Relaxed structures from a DFT study of these cases:
- the reaction IrCl2* + PMe3(g) → IrCl2(PMe3)* at the added Ir atom (originally bonded to 3 Ir) on Ir(111) with an adatom
- the reaction IrCl2(PMe3)* → IrCl2(PMe3)(g) at the added Ir atom (originally bonded to 3 Ir) on Ir(111) with an adatom
- the reaction Ir* + 2 HCl(g) + PMe3(g) → IrCl2(PMe3)(g) + H2(g) at the added Ir atom (originally bonded to 3 Ir) on Ir(111) with an adatom
- the etch reaction Ir(s) + 2 HCl(g) + PMe3(g) → IrCl2(PMe3)(g) + H2(g) of bulk Ir (Fm-3m)
- the added Ir atom (originally bonded to 3 Ir) carrying 2 Cl on Ir(111) with an adatom
- the added Ir atom (originally bonded to 3 Ir) carrying 2 Cl and 1 PMe3 on Ir(111) with an adatom

They can include metastable forms and reference structures, such as a clean host or a free molecule. Learned potentials proposed many of the starting structures, and made any amorphous part.

A molecule (C3Cl2H9IrP, net moment 1 μB), relaxed in r2SCAN+rVV10:
16
C3Cl2H9IrP
Ir -1.969 0.982 0.787
Cl -3.413 0.295 -0.77
Cl -0.964 1.92 2.563
P -0.181 0.077 0.052
C 1.131 1.274 -0.313
C 0.576 -1.074 1.23
C -0.349 -0.886 -1.473
H 1.36 1.832 0.594
H 2.024 0.758 -0.67
H 0.784 1.972 -1.074
H -0.12 -1.884 1.446
H 0.789 -0.542 2.156
H 1.499 -1.486 0.816
H 0.621 -1.302 -1.751
H -1.067 -1.69 -1.321
H -0.721 -0.245 -2.271
